Relaxed structures from a DFT study of SiMe3(NHSiMe3) adsorbed on bare AlN(10-10)

They can include metastable forms and reference structures, such as a clean host or a free molecule. Learned potentials proposed many of the starting structures, and made any amorphous part.

A slab (Al88C6H19N89Si2), relaxed in r2SCAN+rVV10 with the first 88 atoms held:
204
Lattice="13.624 0 0 -4.8548 12.4616 0 0 0 33" pbc="T T F"
N 3.315 0.979 5
N 9.066 2.111 5
N 1.194 3.244 5
N 6.945 4.377 5
N -0.928 5.51 5
N 4.824 6.643 5
N 10.575 7.776 5
N 2.703 8.909 5
N 8.454 10.042 5
N 0.581 11.175 5
N 6.333 12.307 5
Al 12.464 1.041 5.201
Al 4.592 2.174 5.201
Al 10.343 3.307 5.201
Al 2.47 4.44 5.201
Al 8.222 5.573 5.201
Al 0.349 6.705 5.201
Al 6.101 7.838 5.201
Al -1.772 8.971 5.201
Al 3.979 10.104 5.201
Al -3.893 11.237 5.201
Al 1.858 12.37 5.201
N 0.442 0.414 5.84
Al 9.7 0.579 5.763
N 6.193 1.547 5.84
Al 1.828 1.712 5.763
N 11.944 2.68 5.84
Al 7.579 2.845 5.763
N 4.072 3.813 5.84
Al -0.294 3.978 5.763
N 9.823 4.946 5.84
Al 5.458 5.111 5.763
N 1.95 6.079 5.84
Al -2.415 6.244 5.763
N 7.702 7.212 5.84
Al 3.337 7.377 5.763
N -0.171 8.345 5.84
Al 9.088 8.509 5.763
N 5.581 9.477 5.84
Al 1.215 9.642 5.763
N -2.292 10.61 5.84
Al 6.967 10.775 5.763
N 3.459 11.743 5.84
Al -0.906 11.908 5.763
N 10.11 0.962 7.64
N 2.237 2.095 7.64
N 7.988 3.228 7.64
N 0.116 4.361 7.64
N 5.867 5.494 7.64
N -2.006 6.627 7.64
N 3.746 7.759 7.64
N 9.497 8.892 7.64
N 1.625 10.025 7.64
N 7.376 11.158 7.64
N -0.497 12.291 7.64
Al 5.735 1.119 7.68
Al 11.487 2.252 7.68
Al 3.614 3.384 7.68
Al 9.365 4.517 7.68
Al 1.493 5.65 7.68
Al 7.244 6.783 7.68
Al -0.628 7.916 7.68
Al 5.123 9.049 7.68
Al -2.75 10.182 7.68
Al 3.002 11.315 7.68
Al 8.753 12.447 7.68
N 7.236 0.398 8.535
Al 2.873 0.565 8.512
N 12.988 1.531 8.535
Al 8.625 1.698 8.512
N 5.115 2.664 8.535
Al 0.752 2.831 8.512
N 10.866 3.797 8.535
Al 6.503 3.964 8.512
N 2.994 4.929 8.535
Al -1.369 5.096 8.512
N 8.745 6.062 8.535
Al 4.382 6.229 8.512
N 0.872 7.195 8.535
Al 10.133 7.362 8.512
N 6.624 8.328 8.535
Al 2.261 8.495 8.512
N -1.249 9.461 8.535
Al 8.012 9.628 8.512
N 4.503 10.594 8.535
Al 0.14 10.761 8.512
N -3.37 11.727 8.535
Al 5.891 11.894 8.512
N 3.3 0.963 10.327
Al 12.57 1.129 10.348
N 9.049 2.1 10.322
Al 4.679 2.256 10.341
N 1.188 3.215 10.33
Al 10.442 3.397 10.344
N 6.931 4.366 10.322
Al 2.564 4.52 10.345
N -0.939 5.489 10.321
Al 8.321 5.666 10.345
N 4.81 6.631 10.323
Al 0.445 6.793 10.342
N 10.561 7.76 10.321
Al 6.199 7.933 10.346
N 2.684 8.899 10.322
Al -1.676 9.067 10.349
N 8.438 10.026 10.32
Al 4.073 10.196 10.344
N 0.552 11.169 10.331
Al -3.794 11.328 10.346
N 6.319 12.294 10.32
Al 1.943 12.459 10.345
N 0.424 0.389 11.219
Al 9.673 0.553 11.167
N 6.169 1.536 11.225
Al 1.812 1.667 11.225
N 11.924 2.661 11.211
Al 7.55 2.822 11.169
N 4.059 3.792 11.223
Al -0.313 3.94 11.176
N 9.803 4.926 11.219
Al 5.432 5.088 11.17
N 1.936 6.059 11.214
Al 11.184 6.214 11.169
N 7.682 7.194 11.22
Al 3.307 7.355 11.168
N -0.189 8.321 11.212
Al 9.062 8.485 11.175
N 5.559 9.462 11.219
Al 1.177 9.624 11.178
N -2.318 10.591 11.22
Al 6.941 10.75 11.174
N 3.436 11.73 11.214
Al -0.951 11.893 11.225
N 10.124 0.98 13.005
N 8.001 3.251 13.015
N 0.139 4.37 13.005
N 5.889 5.512 13.014
N -1.986 6.633 13.008
N 3.765 7.783 13.011
N 9.513 8.908 13.01
N 1.638 10.046 13.008
N 7.394 11.173 13.009
Al 0.032 0.005 13.091
Al 5.742 1.135 13.078
N 2.26 2.088 13.056
Al 11.522 2.268 13.08
Al 3.629 3.397 13.074
Al 9.397 4.546 13.095
Al 1.516 5.675 13.078
Al 7.279 6.815 13.096
Al -0.608 7.941 13.082
Al 5.153 9.082 13.096
Al -2.726 10.224 13.094
Al 3.029 11.34 13.078
N -0.499 12.309 13.054
Al 8.53 1.61 13.633
Al 6.403 3.875 13.647
Al -1.463 4.994 13.633
Al 4.287 6.145 13.638
Al 10.044 7.276 13.646
Al 2.157 8.408 13.635
Al 5.8 11.808 13.644
Al 0.662 2.738 13.701
Al 7.921 9.542 13.653
Al 0.041 10.67 13.705
N 12.993 1.529 13.844
N -1.25 9.457 13.843
N 7.248 0.421 13.859
Al 2.806 0.492 13.928
N 5.122 2.677 13.906
N 10.882 3.8 13.859
N 3.016 4.944 13.856
N 8.765 6.079 13.864
N 0.886 7.206 13.858
N 6.639 8.345 13.865
N 4.515 10.617 13.863
N -3.365 11.729 13.896
H 1.819 3.823 15.233
H 1.194 11.698 15.154
H 4.02 1.898 15.4
H 0.222 2.893 15.668
H -0.208 10.502 15.696
N 3.414 1.144 15.822
C 0.548 11.269 15.949
C 1.214 3.268 15.981
H 6.476 1.677 16.444
H -4.147 12.416 16.354
H 1.249 10.763 16.62
H 0.971 4.05 16.708
Si 4.585 0.217 16.856
Si 2.116 1.876 16.858
C 0.858 0.568 17.249
C 5.94 1.389 17.352
H -0.095 1.054 17.48
H 5.59 2.292 17.85
H -1.808 11.067 17.917
H 6.651 0.886 18.013
H 3.447 3.595 18.015
H -3.736 12.381 18.083
C 2.864 2.731 18.346
C -1.104 11.816 18.287
H -0.311 11.279 18.816
H 3.495 2.125 18.992
H 2.04 3.115 18.955
H -1.618 12.44 19.014

A slab (Al88C6H19N89Si2), relaxed in r2SCAN+rVV10 with the first 88 atoms held:
204
Lattice="13.624 0 0 -4.8548 12.4616 0 0 0 33" pbc="T T F"
N 3.315 0.979 5
N 9.066 2.111 5
N 1.194 3.244 5
N 6.945 4.377 5
N -0.928 5.51 5
N 4.824 6.643 5
N 10.575 7.776 5
N 2.703 8.909 5
N 8.454 10.042 5
N 0.581 11.175 5
N 6.333 12.307 5
Al 12.464 1.041 5.201
Al 4.592 2.174 5.201
Al 10.343 3.307 5.201
Al 2.47 4.44 5.201
Al 8.222 5.573 5.201
Al 0.349 6.705 5.201
Al 6.101 7.838 5.201
Al -1.772 8.971 5.201
Al 3.979 10.104 5.201
Al -3.893 11.237 5.201
Al 1.858 12.37 5.201
N 0.442 0.414 5.84
Al 9.7 0.579 5.763
N 6.193 1.547 5.84
Al 1.828 1.712 5.763
N 11.944 2.68 5.84
Al 7.579 2.845 5.763
N 4.072 3.813 5.84
Al -0.294 3.978 5.763
N 9.823 4.946 5.84
Al 5.458 5.111 5.763
N 1.95 6.079 5.84
Al -2.415 6.244 5.763
N 7.702 7.212 5.84
Al 3.337 7.377 5.763
N -0.171 8.345 5.84
Al 9.088 8.509 5.763
N 5.581 9.477 5.84
Al 1.215 9.642 5.763
N -2.292 10.61 5.84
Al 6.967 10.775 5.763
N 3.459 11.743 5.84
Al -0.906 11.908 5.763
N 10.11 0.962 7.64
N 2.237 2.095 7.64
N 7.988 3.228 7.64
N 0.116 4.361 7.64
N 5.867 5.494 7.64
N -2.006 6.627 7.64
N 3.746 7.759 7.64
N 9.497 8.892 7.64
N 1.625 10.025 7.64
N 7.376 11.158 7.64
N -0.497 12.291 7.64
Al 5.735 1.119 7.68
Al 11.487 2.252 7.68
Al 3.614 3.384 7.68
Al 9.365 4.517 7.68
Al 1.493 5.65 7.68
Al 7.244 6.783 7.68
Al -0.628 7.916 7.68
Al 5.123 9.049 7.68
Al -2.75 10.182 7.68
Al 3.002 11.315 7.68
Al 8.753 12.447 7.68
N 7.236 0.398 8.535
Al 2.873 0.565 8.512
N 12.988 1.531 8.535
Al 8.625 1.698 8.512
N 5.115 2.664 8.535
Al 0.752 2.831 8.512
N 10.866 3.797 8.535
Al 6.503 3.964 8.512
N 2.994 4.929 8.535
Al -1.369 5.096 8.512
N 8.745 6.062 8.535
Al 4.382 6.229 8.512
N 0.872 7.195 8.535
Al 10.133 7.362 8.512
N 6.624 8.328 8.535
Al 2.261 8.495 8.512
N -1.249 9.461 8.535
Al 8.012 9.628 8.512
N 4.503 10.594 8.535
Al 0.14 10.761 8.512
N -3.37 11.727 8.535
Al 5.891 11.894 8.512
Al 6.81 0 10.345
N 3.296 0.967 10.324
Al 12.558 1.127 10.34
N 9.055 2.092 10.326
Al 4.689 2.263 10.345
N 1.176 3.234 10.325
Al 10.438 3.394 10.342
N 6.933 4.357 10.325
Al 2.566 4.528 10.344
N -0.941 5.494 10.324
Al 8.317 5.661 10.343
N 4.812 6.627 10.322
Al 0.442 6.795 10.344
N 10.561 7.76 10.326
Al 6.199 7.929 10.345
N 2.688 8.895 10.321
Al -1.677 9.062 10.348
N 8.435 10.03 10.327
Al 4.077 10.197 10.346
N 0.564 11.161 10.321
Al -3.799 11.328 10.348
N 6.313 12.295 10.326
N 0.418 0.398 11.223
Al 9.669 0.552 11.205
N 6.17 1.528 11.218
Al 1.795 1.691 11.18
N 11.929 2.658 11.206
Al 7.557 2.808 11.188
N 4.053 3.796 11.217
Al -0.322 3.954 11.192
N 9.803 4.93 11.208
Al 5.434 5.081 11.172
N 1.931 6.062 11.213
Al 11.186 6.213 11.185
N 7.684 7.192 11.22
Al 3.309 7.349 11.169
N -0.192 8.325 11.22
Al 9.059 8.484 11.175
N 5.562 9.457 11.215
Al 1.185 9.616 11.172
N -2.314 10.594 11.223
Al 6.932 10.755 11.186
N 3.437 11.724 11.213
Al -0.936 11.883 11.174
N 10.125 0.967 13.045
N 2.255 2.117 13.015
N 8.01 3.236 13.021
N 0.134 4.382 13.03
N 5.89 5.508 13.015
N -1.982 6.642 13.024
N 3.765 7.77 13.006
N 9.515 8.913 13.02
N 1.637 10.042 13.007
N 7.384 11.181 13.028
N -0.48 12.311 13.013
Al 0.005 0.019 13.091
Al 5.772 1.141 13.094
Al 11.512 2.274 13.052
Al 3.646 3.409 13.088
Al 9.394 4.539 13.068
Al 1.521 5.682 13.077
Al 7.275 6.806 13.096
Al -0.6 7.944 13.097
Al 5.145 9.073 13.084
Al -2.725 10.212 13.101
Al 3.025 11.345 13.081
Al 2.776 0.478 13.646
Al 6.411 3.867 13.647
Al 4.288 6.137 13.642
Al 10.04 7.271 13.648
Al 2.171 8.411 13.645
Al 7.909 9.538 13.649
Al 0.681 2.762 13.704
Al -1.459 5.015 13.72
Al 0.043 10.674 13.65
Al 5.783 11.79 13.724
Al 8.54 1.62 13.758
N 10.882 3.803 13.819
N 4.492 10.586 13.849
N 7.248 0.404 13.862
N 13.002 1.562 13.872
N 5.13 2.675 13.863
N 3.008 4.946 13.854
N 8.767 6.07 13.861
N 0.895 7.212 13.865
N 6.635 8.339 13.86
N -1.235 9.478 13.867
N -3.361 11.75 13.868
H 9.701 2.688 15.228
H 6.878 12.434 15.445
H 1.601 3.903 15.457
H -0.371 5.714 15.501
H 12.496 2.002 15.688
H 8.521 1.386 15.942
H 1.301 2.197 16.049
H 11.541 5.203 15.956
H 5.277 11.709 16.014
C 9.254 2.191 16.118
C 1.254 3.266 16.294
C -1.043 5.316 16.288
C 6.193 12.244 16.295
N 12.204 2.333 16.634
H 8.727 2.988 16.648
H 6.763 11.579 16.948
Si 10.766 1.498 17.026
H 2.059 3.426 17.018
Si -0.438 3.673 17.037
H -1.042 6.136 17.013
C 10.426 1.455 18.855
C -0.328 3.899 18.883
H 9.539 0.854 19.069
H 0.353 4.714 19.136
H 10.243 2.459 19.245
H -1.303 4.141 19.311
H 11.267 1.028 19.404
H 0.033 2.99 19.367

A slab (Al88C6H19N89Si2), relaxed in r2SCAN+rVV10 with the first 88 atoms held:
204
Lattice="13.624 0 0 -4.8548 12.4616 0 0 0 33" pbc="T T F"
N 3.315 0.979 5
N 9.066 2.111 5
N 1.194 3.244 5
N 6.945 4.377 5
N -0.928 5.51 5
N 4.824 6.643 5
N 10.575 7.776 5
N 2.703 8.909 5
N 8.454 10.042 5
N 0.581 11.175 5
N 6.333 12.307 5
Al 12.464 1.041 5.201
Al 4.592 2.174 5.201
Al 10.343 3.307 5.201
Al 2.47 4.44 5.201
Al 8.222 5.573 5.201
Al 0.349 6.705 5.201
Al 6.101 7.838 5.201
Al -1.772 8.971 5.201
Al 3.979 10.104 5.201
Al -3.893 11.237 5.201
Al 1.858 12.37 5.201
N 0.442 0.414 5.84
Al 9.7 0.579 5.763
N 6.193 1.547 5.84
Al 1.828 1.712 5.763
N 11.944 2.68 5.84
Al 7.579 2.845 5.763
N 4.072 3.813 5.84
Al -0.294 3.978 5.763
N 9.823 4.946 5.84
Al 5.458 5.111 5.763
N 1.95 6.079 5.84
Al -2.415 6.244 5.763
N 7.702 7.212 5.84
Al 3.337 7.377 5.763
N -0.171 8.345 5.84
Al 9.088 8.509 5.763
N 5.581 9.477 5.84
Al 1.215 9.642 5.763
N -2.292 10.61 5.84
Al 6.967 10.775 5.763
N 3.459 11.743 5.84
Al -0.906 11.908 5.763
N 10.11 0.962 7.64
N 2.237 2.095 7.64
N 7.988 3.228 7.64
N 0.116 4.361 7.64
N 5.867 5.494 7.64
N -2.006 6.627 7.64
N 3.746 7.759 7.64
N 9.497 8.892 7.64
N 1.625 10.025 7.64
N 7.376 11.158 7.64
N -0.497 12.291 7.64
Al 5.735 1.119 7.68
Al 11.487 2.252 7.68
Al 3.614 3.384 7.68
Al 9.365 4.517 7.68
Al 1.493 5.65 7.68
Al 7.244 6.783 7.68
Al -0.628 7.916 7.68
Al 5.123 9.049 7.68
Al -2.75 10.182 7.68
Al 3.002 11.315 7.68
Al 8.753 12.447 7.68
N 7.236 0.398 8.535
Al 2.873 0.565 8.512
N 12.988 1.531 8.535
Al 8.625 1.698 8.512
N 5.115 2.664 8.535
Al 0.752 2.831 8.512
N 10.866 3.797 8.535
Al 6.503 3.964 8.512
N 2.994 4.929 8.535
Al -1.369 5.096 8.512
N 8.745 6.062 8.535
Al 4.382 6.229 8.512
N 0.872 7.195 8.535
Al 10.133 7.362 8.512
N 6.624 8.328 8.535
Al 2.261 8.495 8.512
N -1.249 9.461 8.535
Al 8.012 9.628 8.512
N 4.503 10.594 8.535
Al 0.14 10.761 8.512
N -3.37 11.727 8.535
Al 5.891 11.894 8.512
N 3.301 0.949 10.331
Al 12.565 1.131 10.345
N 9.052 2.096 10.322
Al 4.682 2.259 10.344
N 1.179 3.23 10.324
Al 10.441 3.398 10.345
N 6.928 4.362 10.321
Al 2.565 4.532 10.345
N -0.95 5.508 10.333
Al 8.319 5.661 10.344
N 4.806 6.629 10.322
N 10.563 7.763 10.318
Al 6.197 7.926 10.343
N 2.673 8.895 10.328
Al -1.681 9.058 10.335
N 8.448 10.022 10.326
Al 4.07 10.188 10.342
N 0.568 11.162 10.314
Al -3.788 11.324 10.349
N 6.321 12.295 10.318
Al 1.953 12.457 10.342
Al 0.44 6.805 10.351
N 0.428 0.392 11.22
Al 9.67 0.548 11.171
N 6.164 1.525 11.21
Al 1.804 1.683 11.177
N 11.931 2.663 11.214
Al 7.544 2.812 11.171
N 4.048 3.793 11.216
Al -0.322 3.957 11.174
N 9.807 4.929 11.208
Al 5.427 5.082 11.174
N 1.926 6.064 11.217
Al 11.167 6.233 11.206
N 7.681 7.192 11.209
Al 3.305 7.353 11.173
N -0.209 8.345 11.242
Al 9.069 8.467 11.19
N 5.562 9.458 11.213
Al 1.178 9.642 11.207
N -2.29 10.58 11.238
Al 6.94 10.749 11.163
N 3.441 11.719 11.207
Al -0.903 11.874 11.215
N 10.14 0.979 13.007
N 2.257 2.109 13.02
N 8.01 3.249 13
N 0.135 4.386 13.018
N 5.883 5.51 13.011
N 3.769 7.775 13.014
N 9.53 8.903 13.007
N 1.607 10.043 13.015
N 7.392 11.183 13.005
N -0.479 12.266 13.04
Al 0.012 0.015 13.093
Al 5.752 1.132 13.087
Al 11.518 2.278 13.088
Al 3.644 3.409 13.095
Al 9.388 4.556 13.072
Al 1.523 5.681 13.09
N -1.998 6.668 13.05
Al 7.286 6.798 13.078
Al -0.588 7.926 13.068
Al 5.153 9.07 13.089
Al -2.743 10.223 13.054
Al 3.016 11.329 13.078
Al 8.535 1.613 13.628
Al 6.412 3.871 13.644
Al -1.475 5.012 13.636
Al 4.285 6.136 13.65
Al 2.173 8.428 13.639
Al 7.915 9.534 13.596
Al 5.785 11.798 13.643
Al 2.792 0.47 13.65
Al 0.658 2.745 13.653
N 7.266 0.422 13.806
N 10.876 3.812 13.844
N 8.752 6.062 13.842
N 0.897 7.225 13.847
N 13.007 1.548 13.861
N 5.133 2.675 13.853
N 3.005 4.943 13.86
Al 10.044 7.298 13.873
N 6.649 8.338 13.85
N 4.51 10.601 13.85
N -3.351 11.735 13.863
N -1.266 9.455 14.046
Al 0.2 10.796 14.039
N 10.416 8.032 15.691
H 9.67 8.735 15.7
Si -1.693 9.085 15.705
H 1.9 11.091 15.911
C 0.812 11.222 15.879
H 10.657 4.831 16.137
H 7.869 6.144 16.123
H -0.262 7.095 16.106
H 0.664 12.293 16.064
H -3.305 10.805 16.495
H -1.68 11.448 16.521
C -0.42 8.057 16.593
H 0.548 8.555 16.582
C -2.266 10.552 16.715
H 0.398 10.694 16.738
H 7.554 7.67 16.942
C 10.88 5.396 17.049
C 8.106 6.729 17.012
H -1.664 5.532 17.13
Si 9.941 6.994 17.118
H -0.703 7.897 17.635
H -2.175 10.325 17.78
H 10.572 4.774 17.895
H 7.761 6.206 17.909
C 10.255 7.912 18.717
H 9.703 8.855 18.746
H -2.325 8.124 18.941
H 9.866 7.291 19.53

A slab (Al88C6H19N89Si2), relaxed in r2SCAN+rVV10 with the first 88 atoms held:
204
Lattice="13.624 0 0 -4.8548 12.4616 0 0 0 33" pbc="T T F"
N 3.315 0.979 5
N 9.066 2.111 5
N 1.194 3.244 5
N 6.945 4.377 5
N -0.928 5.51 5
N 4.824 6.643 5
N 10.575 7.776 5
N 2.703 8.909 5
N 8.454 10.042 5
N 0.581 11.175 5
N 6.333 12.307 5
Al 12.464 1.041 5.201
Al 4.592 2.174 5.201
Al 10.343 3.307 5.201
Al 2.47 4.44 5.201
Al 8.222 5.573 5.201
Al 0.349 6.705 5.201
Al 6.101 7.838 5.201
Al -1.772 8.971 5.201
Al 3.979 10.104 5.201
Al -3.893 11.237 5.201
Al 1.858 12.37 5.201
N 0.442 0.414 5.84
Al 9.7 0.579 5.763
N 6.193 1.547 5.84
Al 1.828 1.712 5.763
N 11.944 2.68 5.84
Al 7.579 2.845 5.763
N 4.072 3.813 5.84
Al -0.294 3.978 5.763
N 9.823 4.946 5.84
Al 5.458 5.111 5.763
N 1.95 6.079 5.84
Al -2.415 6.244 5.763
N 7.702 7.212 5.84
Al 3.337 7.377 5.763
N -0.171 8.345 5.84
Al 9.088 8.509 5.763
N 5.581 9.477 5.84
Al 1.215 9.642 5.763
N -2.292 10.61 5.84
Al 6.967 10.775 5.763
N 3.459 11.743 5.84
Al -0.906 11.908 5.763
N 10.11 0.962 7.64
N 2.237 2.095 7.64
N 7.988 3.228 7.64
N 0.116 4.361 7.64
N 5.867 5.494 7.64
N -2.006 6.627 7.64
N 3.746 7.759 7.64
N 9.497 8.892 7.64
N 1.625 10.025 7.64
N 7.376 11.158 7.64
N -0.497 12.291 7.64
Al 5.735 1.119 7.68
Al 11.487 2.252 7.68
Al 3.614 3.384 7.68
Al 9.365 4.517 7.68
Al 1.493 5.65 7.68
Al 7.244 6.783 7.68
Al -0.628 7.916 7.68
Al 5.123 9.049 7.68
Al -2.75 10.182 7.68
Al 3.002 11.315 7.68
Al 8.753 12.447 7.68
N 7.236 0.398 8.535
Al 2.873 0.565 8.512
N 12.988 1.531 8.535
Al 8.625 1.698 8.512
N 5.115 2.664 8.535
Al 0.752 2.831 8.512
N 10.866 3.797 8.535
Al 6.503 3.964 8.512
N 2.994 4.929 8.535
Al -1.369 5.096 8.512
N 8.745 6.062 8.535
Al 4.382 6.229 8.512
N 0.872 7.195 8.535
Al 10.133 7.362 8.512
N 6.624 8.328 8.535
Al 2.261 8.495 8.512
N -1.249 9.461 8.535
Al 8.012 9.628 8.512
N 4.503 10.594 8.535
Al 0.14 10.761 8.512
N -3.37 11.727 8.535
Al 5.891 11.894 8.512
N 3.298 0.952 10.326
Al 12.564 1.129 10.345
N 9.052 2.093 10.321
Al 4.68 2.26 10.342
N 1.177 3.232 10.324
Al 10.441 3.395 10.342
N 6.928 4.365 10.319
Al 2.563 4.532 10.345
N -0.944 5.507 10.325
Al 8.318 5.664 10.342
N 4.805 6.632 10.322
Al 0.441 6.805 10.349
N 10.565 7.761 10.321
Al 6.199 7.928 10.344
N 2.67 8.899 10.333
Al -1.681 9.056 10.336
N 8.451 10.018 10.332
Al 4.071 10.188 10.344
N 0.567 11.162 10.314
N 6.322 12.29 10.321
Al 1.952 12.458 10.341
Al -3.789 11.322 10.351
N 0.427 0.392 11.221
Al 9.67 0.544 11.171
N 6.165 1.528 11.203
Al 1.802 1.685 11.174
N 11.931 2.662 11.211
Al 7.545 2.814 11.167
N 4.047 3.795 11.215
Al -0.324 3.959 11.176
N 9.807 4.927 11.196
Al 5.426 5.084 11.172
N 1.926 6.066 11.22
Al 11.174 6.224 11.2
N 7.681 7.195 11.21
Al 3.304 7.355 11.174
N -0.203 8.349 11.243
Al 9.074 8.465 11.203
N 5.562 9.458 11.217
Al 1.178 9.65 11.216
N -2.293 10.575 11.242
Al 6.944 10.745 11.171
N 3.437 11.715 11.21
Al -0.909 11.874 11.204
N 10.143 0.974 13.004
N 2.257 2.117 13.014
N 8.008 3.25 12.993
N 0.132 4.384 13.019
N 5.88 5.512 13.008
N -1.983 6.65 13.023
N 3.762 7.779 13.016
N 9.542 8.895 13.042
N 1.595 10.051 13.043
N 7.401 11.175 13.017
N -0.482 12.278 13.01
Al 0.014 0.016 13.096
Al 5.755 1.137 13.074
Al 11.516 2.279 13.082
Al 3.644 3.414 13.093
Al 9.388 4.554 13.053
Al 1.52 5.677 13.09
Al 7.285 6.799 13.079
Al -0.588 7.921 13.061
Al 5.153 9.071 13.092
Al -2.742 10.225 13.066
Al 3.016 11.331 13.085
Al 2.798 0.481 13.641
Al 8.541 1.617 13.622
Al 0.658 2.745 13.648
Al 6.413 3.873 13.643
Al 4.284 6.139 13.648
Al 2.166 8.428 13.643
Al 7.922 9.526 13.627
Al 5.79 11.796 13.645
Al -1.471 5.006 13.67
N 7.269 0.429 13.799
N 10.865 3.807 13.835
N 8.753 6.062 13.825
N 13.005 1.55 13.864
N 5.133 2.676 13.85
N 3.004 4.946 13.864
N 0.891 7.22 13.861
Al 10.07 7.266 13.855
N 6.645 8.335 13.855
N 4.511 10.602 13.853
N -3.341 11.748 13.859
Al 0.173 10.831 14.04
N -1.265 9.45 14.057
H -0.621 5.919 15.592
N -2.969 7.712 15.705
Si -1.681 9.058 15.711
H 5.56 0.1 15.808
H 9.474 4.489 15.95
C 0.622 11.472 15.865
H 9.812 8.184 16.046
H -1.445 4.381 16.109
H 0.37 7.727 16.077
H 1.628 11.138 16.145
H -3.6 10.553 16.22
C -1.201 5.413 16.384
C -0.213 8.428 16.675
C -2.626 10.351 16.67
H -0.035 11.242 16.703
H -2.116 11.311 16.72
C 9.404 5.151 16.811
H 8.449 5.676 16.763
Si 10.842 6.321 16.861
H 0.434 9.27 16.916
H -0.488 5.37 17.212
H -0.487 7.955 17.616
H 9.429 4.555 17.73
H -2.771 9.988 17.693
C 10.849 7.004 18.603
H -2.097 7.831 18.803
H 9.836 7.333 18.853
H 11.095 6.195 19.298
